Relaxed surfaces of TaMn2 (P63/mmc)

Miller indices refer to the conventional cell with roughly a = 5.0 Å, c = 7.9 Å. A slab's termination, or an adsorbate's site, needn't be the most stable one. Unless it was free, the lattice is the bulk crystal's, which may come from another functional.

A (10-10) slab (32 Mn and 16 Ta atoms), relaxed in RPBE:
48
Lattice="4.8698 0 0 0 7.988 0 0 0 30.3448" pbc="T T F"
Mn 2.435 5.991 7.235
Ta 0 4.524 7.684
Ta 0 7.458 7.684
Mn 1.167 1.997 8.173
Mn 3.703 1.997 8.173
Mn 2.435 0.002 8.85
Mn 2.435 3.992 8.85
Mn 1.224 5.991 9.585
Mn 3.645 5.991 9.585
Ta 0 0.524 10.321
Mn 2.435 1.997 10.307
Ta 0 3.47 10.321
Mn 0 5.991 11.606
Ta 2.435 4.518 11.709
Ta 2.435 7.464 11.709
Mn 1.244 1.997 12.365
Mn 3.626 1.997 12.365
Mn 0 4 13.083
Mn 0 7.982 13.083
Mn 1.233 5.991 13.803
Mn 3.637 5.991 13.803
Ta 2.435 0.515 14.467
Mn 0 1.997 14.539
Ta 2.435 3.479 14.467
Mn 2.435 5.991 15.806
Ta 0 4.509 15.878
Ta 0 7.473 15.878
Mn 1.202 1.997 16.542
Mn 3.668 1.997 16.542
Mn 2.435 0.006 17.261
Mn 2.435 3.988 17.261
Mn 1.191 5.991 17.98
Mn 3.679 5.991 17.98
Ta 0 0.524 18.636
Ta 0 3.47 18.636
Mn 2.435 1.997 18.739
Ta 2.435 4.518 20.024
Mn 0 5.991 20.038
Ta 2.435 7.464 20.024
Mn 1.211 1.997 20.759
Mn 3.659 1.997 20.759
Mn 0 3.996 21.495
Mn 0 7.986 21.495
Mn 1.268 5.991 22.171
Mn 3.602 5.991 22.171
Ta 2.435 0.53 22.661
Ta 2.435 3.464 22.661
Mn 0 1.997 23.109

A (10-10) slab with CH3 added as an adsorbate (1 C, 3 H, 64 Mn and 32 Ta atoms, net moment 1.9 μB), relaxed in RPBE with the first 48 atoms held:
100
Lattice="4.8698 7.988 0 -4.8698 7.988 0 0 0 30.3448" pbc="T T F"
Mn -2.435 5.991 5.985
Mn 2.435 5.991 5.985
Ta 0 4.524 6.434
Ta 0 7.458 6.434
Ta 0 12.512 6.434
Ta 0 15.446 6.434
Mn -1.167 1.997 6.923
Mn 1.167 1.997 6.923
Mn -1.167 9.985 6.923
Mn 1.167 9.985 6.923
Mn -2.435 7.99 7.6
Mn 2.435 7.99 7.6
Mn -2.435 11.98 7.6
Mn 2.435 11.98 7.6
Mn -3.645 5.991 8.335
Mn -1.224 5.991 8.335
Mn 1.224 5.991 8.335
Mn 3.645 5.991 8.335
Ta 0 0.524 9.071
Ta 0 3.47 9.071
Ta 0 8.512 9.071
Mn -2.435 9.985 9.057
Mn 2.435 9.985 9.057
Ta 0 11.458 9.071
Mn 0 5.991 10.356
Mn 0 13.979 10.356
Ta -2.435 4.518 10.459
Ta 2.435 4.518 10.459
Ta -2.435 7.464 10.459
Ta 2.435 7.464 10.459
Mn -3.626 9.985 11.115
Mn -1.244 9.985 11.115
Mn 1.244 9.985 11.115
Mn 3.626 9.985 11.115
Mn 0 4 11.833
Mn 0 7.982 11.833
Mn 0 11.988 11.833
Mn 0 15.97 11.833
Mn -3.637 5.991 12.553
Mn -1.233 5.991 12.553
Mn 1.233 5.991 12.553
Mn 3.637 5.991 12.553
Ta -2.435 8.503 13.217
Ta 2.435 8.503 13.217
Ta -2.435 11.467 13.217
Ta 2.435 11.467 13.217
Mn 0 1.997 13.289
Mn 0 9.985 13.289
Ta 0 4.51 14.626
Mn -2.436 5.991 14.56
Mn 2.434 5.991 14.56
Ta -0.001 7.473 14.629
Ta -0.001 12.497 14.629
Ta 0 15.46 14.626
Mn -1.201 1.997 15.29
Mn 1.201 1.997 15.292
Mn -1.201 9.985 15.293
Mn 1.199 9.985 15.291
Mn -2.433 7.994 16.01
Mn 2.434 7.993 16.01
Mn -2.433 11.976 16.01
Mn 2.434 11.977 16.01
Mn -1.189 5.991 16.731
Mn 1.189 5.991 16.733
Mn -1.189 13.979 16.731
Mn 1.189 13.979 16.733
Ta 0.003 0.523 17.384
Ta 0.003 3.471 17.384
Ta 0 8.51 17.393
Ta 0 11.46 17.393
Mn -2.438 9.985 17.486
Mn 2.436 9.985 17.482
Ta -2.434 4.522 18.77
Ta 2.435 4.518 18.774
Mn 0.002 5.982 18.801
Ta -2.435 7.464 18.774
Ta 2.436 7.46 18.77
Mn 0.002 13.988 18.801
Mn -1.216 1.997 19.49
Mn 1.207 1.997 19.508
Mn -1.215 9.985 19.49
Mn 1.197 9.985 19.501
Mn 0.024 3.996 20.215
Mn -4.846 7.985 20.215
Mn -0.006 7.976 20.199
Mn -0.006 11.994 20.199
Mn -3.603 6.006 20.941
Mn -1.276 5.998 20.935
Mn 1.267 5.976 20.941
Mn 3.594 5.984 20.936
Ta -2.38 8.54 21.445
Ta 2.426 8.52 21.402
Ta -2.38 11.43 21.445
Ta 2.426 11.45 21.402
Mn -0.05 1.997 21.812
Mn 0.046 9.985 21.802
C -1.67 9.986 23.337
H -2.171 9.113 23.818
H -0.648 9.986 23.804
H -2.171 10.86 23.816

A (10-10) slab with CH3 added as an adsorbate (1 C, 3 H, 64 Mn and 32 Ta atoms, net moment 2 μB), relaxed in RPBE with the first 48 atoms held:
100
Lattice="4.8698 7.988 0 -4.8698 7.988 0 0 0 30.3448" pbc="T T F"
Mn -2.435 5.991 5.985
Mn 2.435 5.991 5.985
Ta 0 4.524 6.434
Ta 0 7.458 6.434
Ta 0 12.512 6.434
Ta 0 15.446 6.434
Mn -1.167 1.997 6.923
Mn 1.167 1.997 6.923
Mn -1.167 9.985 6.923
Mn 1.167 9.985 6.923
Mn -2.435 7.99 7.6
Mn 2.435 7.99 7.6
Mn -2.435 11.98 7.6
Mn 2.435 11.98 7.6
Mn -3.645 5.991 8.335
Mn -1.224 5.991 8.335
Mn 1.224 5.991 8.335
Mn 3.645 5.991 8.335
Ta 0 0.524 9.071
Ta 0 3.47 9.071
Ta 0 8.512 9.071
Mn -2.435 9.985 9.057
Mn 2.435 9.985 9.057
Ta 0 11.458 9.071
Mn 0 5.991 10.356
Mn 0 13.979 10.356
Ta -2.435 4.518 10.459
Ta 2.435 4.518 10.459
Ta -2.435 7.464 10.459
Ta 2.435 7.464 10.459
Mn -3.626 9.985 11.115
Mn -1.244 9.985 11.115
Mn 1.244 9.985 11.115
Mn 3.626 9.985 11.115
Mn 0 4 11.833
Mn 0 7.982 11.833
Mn 0 11.988 11.833
Mn 0 15.97 11.833
Mn -3.637 5.991 12.553
Mn -1.233 5.991 12.553
Mn 1.233 5.991 12.553
Mn 3.637 5.991 12.553
Ta -2.435 8.503 13.217
Ta 2.435 8.503 13.217
Ta -2.435 11.467 13.217
Ta 2.435 11.467 13.217
Mn 0 1.997 13.289
Mn 0 9.985 13.289
Ta 0.001 4.509 14.626
Mn -2.435 5.989 14.561
Mn 2.435 5.99 14.563
Ta 0.001 7.471 14.628
Ta 0 12.497 14.626
Ta -0.001 15.459 14.627
Mn -1.2 1.996 15.292
Mn 1.201 1.996 15.29
Mn -1.2 9.984 15.29
Mn 1.201 9.983 15.292
Mn -2.434 7.991 16.007
Mn 2.435 7.993 16.014
Mn -2.434 11.974 16.015
Mn 2.435 11.973 16.011
Mn -1.188 5.988 16.73
Mn 1.191 5.989 16.737
Mn -1.189 13.977 16.737
Mn 1.189 13.976 16.73
Ta -0.004 0.517 17.389
Ta 0.005 3.47 17.386
Ta 0.005 8.505 17.389
Ta -0.004 11.458 17.386
Mn -2.434 9.98 17.483
Mn 2.436 9.981 17.488
Ta -2.434 4.518 18.765
Ta 2.436 4.523 18.784
Mn 0.018 5.985 18.816
Ta -2.434 7.456 18.761
Ta 2.436 7.455 18.789
Mn -0.016 13.973 18.816
Mn -1.21 2.002 19.494
Mn 1.206 1.986 19.493
Mn -1.204 9.974 19.493
Mn 1.212 9.99 19.494
Mn -0.02 3.998 20.213
Mn -4.868 7.985 20.2
Mn 0.001 7.985 20.201
Mn 0.022 11.987 20.212
Mn -3.597 5.993 20.92
Mn -1.271 5.994 20.92
Mn 1.258 5.99 21
Mn 3.615 5.991 21.003
Ta -2.433 8.48 21.408
Ta 2.436 8.519 21.417
Ta -2.434 11.384 21.352
Ta 2.437 11.457 21.415
Mn -0.008 1.988 21.834
Mn 0.01 9.974 21.835
C 2.435 6.57 22.871
H 1.551 6.072 23.312
H 3.323 6.078 23.314
H 2.433 7.586 23.392

A (10-10) slab (64 Mn and 32 Ta atoms, net moment 1.9 μB), relaxed in RPBE with the first 48 atoms held:
96
Lattice="4.8698 7.988 0 -4.8698 7.988 0 0 0 30.3448" pbc="T T F"
Mn -2.435 5.991 5.985
Mn 2.435 5.991 5.985
Ta 0 4.524 6.434
Ta 0 7.458 6.434
Ta 0 12.512 6.434
Ta 0 15.446 6.434
Mn -1.167 1.997 6.923
Mn 1.167 1.997 6.923
Mn -1.167 9.985 6.923
Mn 1.167 9.985 6.923
Mn -2.435 7.99 7.6
Mn 2.435 7.99 7.6
Mn -2.435 11.98 7.6
Mn 2.435 11.98 7.6
Mn -3.645 5.991 8.335
Mn -1.224 5.991 8.335
Mn 1.224 5.991 8.335
Mn 3.645 5.991 8.335
Ta 0 0.524 9.071
Ta 0 3.47 9.071
Ta 0 8.512 9.071
Mn -2.435 9.985 9.057
Mn 2.435 9.985 9.057
Ta 0 11.458 9.071
Mn 0 5.991 10.356
Mn 0 13.979 10.356
Ta -2.435 4.518 10.459
Ta 2.435 4.518 10.459
Ta -2.435 7.464 10.459
Ta 2.435 7.464 10.459
Mn -3.626 9.985 11.115
Mn -1.244 9.985 11.115
Mn 1.244 9.985 11.115
Mn 3.626 9.985 11.115
Mn 0 4 11.833
Mn 0 7.982 11.833
Mn 0 11.988 11.833
Mn 0 15.97 11.833
Mn -3.637 5.991 12.553
Mn -1.233 5.991 12.553
Mn 1.233 5.991 12.553
Mn 3.637 5.991 12.553
Ta -2.435 8.503 13.217
Ta 2.435 8.503 13.217
Ta -2.435 11.467 13.217
Ta 2.435 11.467 13.217
Mn 0 1.997 13.289
Mn 0 9.985 13.289
Ta 0 4.51 14.628
Mn -2.435 5.991 14.559
Mn 2.435 5.991 14.559
Ta 0 7.473 14.628
Ta 0 12.497 14.628
Ta 0 15.46 14.628
Mn -1.201 1.997 15.292
Mn 1.202 1.997 15.292
Mn -1.201 9.985 15.291
Mn 1.203 9.985 15.291
Mn -2.435 7.994 16.011
Mn 2.435 7.994 16.011
Mn -2.435 11.976 16.011
Mn 2.435 11.976 16.011
Mn -1.192 5.991 16.734
Mn 1.189 5.991 16.732
Mn -1.192 13.979 16.734
Mn 1.189 13.979 16.732
Ta -0.001 0.523 17.388
Ta -0.001 3.471 17.388
Ta -0.001 8.512 17.388
Ta -0.001 11.458 17.388
Mn -2.434 9.985 17.488
Mn 2.436 9.985 17.489
Ta -2.439 4.518 18.776
Ta 2.431 4.518 18.775
Mn -0.004 5.99 18.8
Ta -2.439 7.464 18.775
Ta 2.431 7.464 18.776
Mn -0.004 13.98 18.8
Mn -1.212 1.997 19.505
Mn 1.205 1.997 19.505
Mn -1.212 9.985 19.503
Mn 1.205 9.985 19.501
Mn -0.004 3.997 20.216
Mn -0.005 7.982 20.217
Mn 4.865 7.985 20.216
Mn -0.005 11.988 20.217
Mn -3.607 5.997 20.938
Mn -1.272 5.986 20.933
Mn 1.262 5.985 20.938
Mn 3.598 5.996 20.934
Ta -2.431 8.52 21.407
Ta 2.426 8.521 21.407
Ta 2.426 11.449 21.407
Ta -2.432 11.45 21.407
Mn -0.002 1.997 21.846
Mn -0.004 9.985 21.848
